Relaxed crystal structures

Sr2CoTiO6 (P4/mbm), relaxed in r2SCAN:
{"group": "P4/mbm", "cell": {"a": 5.438, "c": 7.694}, "sites": [["Sr", "4f", 0, 0.5, 0.257], ["Ti", "2a", 0, 0, 0], ["Co", "2b", 0, 0, 0.5], ["O", "4e", 0, 0, 0.2546], ["O", "4g", 0.2271, 0.7271, 0], ["O", "4h", 0.2521, 0.7521, 0.5]]}

Sr2CrTiO6 (P4/mbm), relaxed in r2SCAN:
{"group": "P4/mbm", "cell": {"a": 5.434, "c": 7.782}, "sites": [["Sr", "4f", 0, 0.5, 0.2538], ["Ti", "2a", 0, 0, 0], ["Cr", "2b", 0, 0, 0.5], ["O", "4e", 0, 0, 0.253], ["O", "4g", 0.2238, 0.7238, 0], ["O", "4h", 0.2532, 0.7532, 0.5]]}

Sr4Ti2Sb2O11 (I4/m), relaxed in r2SCAN:
{"group": "I4/m", "cell": {"a": 8.136, "c": 7.773}, "sites": [["Sr", "8h", 0.2235, 0.2479, 0], ["Ti", "4d", 0, 0.5, 0.25], ["Sb", "4e", 0, 0, 0.27], ["O", "2a", 0, 0, 0], ["O", "4c", 0, 0.5, 0], ["O", "16i", 0.2589, 0.0317, 0.2393]]}

Sr2FeTiO6 (P4/mbm), relaxed in r2SCAN:
{"group": "P4/mbm", "cell": {"a": 5.49, "c": 7.682}, "sites": [["Sr", "4f", 0, 0.5, 0.2568], ["Ti", "2a", 0, 0, 0], ["Fe", "2b", 0, 0, 0.5], ["O", "4e", 0, 0, 0.2547], ["O", "4g", 0.2384, 0.7384, 0], ["O", "4h", 0.2518, 0.7518, 0.5]]}

Sr4Al2Ti2O11 (I4/mmm), relaxed in r2SCAN:
{"group": "I4/mmm", "cell": {"a": 7.631, "c": 7.796}, "sites": [["Sr", "8h", 0.2475, 0.2475, 0], ["Ti", "4d", 0, 0.5, 0.25], ["Al", "4e", 0, 0, 0.2264], ["O", "2a", 0, 0, 0], ["O", "4c", 0, 0.5, 0], ["O", "16n", 0, 0.2413, 0.2673]]}

Sr4Ni2Ti2O11 (I4/mmm), relaxed in r2SCAN:
{"group": "I4/mmm", "cell": {"a": 7.624, "c": 7.762}, "sites": [["Sr", "8h", 0.2414, 0.2414, 0], ["Ti", "4d", 0, 0.5, 0.25], ["Ni", "4e", 0, 0, 0.2481], ["O", "2a", 0, 0, 0], ["O", "4c", 0, 0.5, 0], ["O", "16n", 0, 0.2433, 0.2636]]}

Sr4Co2Ti2O11 (I4/mmm), relaxed in r2SCAN:
{"group": "I4/mmm", "cell": {"a": 7.666, "c": 7.744}, "sites": [["Sr", "8h", 0.2445, 0.2445, 0], ["Ti", "4d", 0, 0.5, 0.25], ["Co", "4e", 0, 0, 0.2383], ["O", "2a", 0, 0, 0], ["O", "4c", 0, 0.5, 0], ["O", "16n", 0, 0.244, 0.2636]]}

Sr4Cu2Ti2O11 (I4/mmm), relaxed in r2SCAN:
{"group": "I4/mmm", "cell": {"a": 7.682, "c": 7.798}, "sites": [["Sr", "8h", 0.2399, 0.2399, 0], ["Ti", "4d", 0, 0.5, 0.25], ["Cu", "4e", 0, 0, 0.2537], ["O", "2a", 0, 0, 0], ["O", "4c", 0, 0.5, 0], ["O", "16n", 0, 0.2463, 0.269]]}

Sr4Ni2Ti2O11 (P4/mmm), relaxed in r2SCAN:
{"group": "P4/mmm", "cell": {"a": 7.62, "c": 3.882}, "sites": [["Sr", "4j", 0.2413, 0.2413, 0], ["Ni", "1b", 0, 0, 0.5], ["Ni", "1d", 0.5, 0.5, 0.5], ["Ti", "2e", 0, 0.5, 0.5], ["O", "1a", 0, 0, 0], ["O", "2f", 0, 0.5, 0], ["O", "4m", 0.2456, 0, 0.5], ["O", "4o", 0.2584, 0.5, 0.5]]}
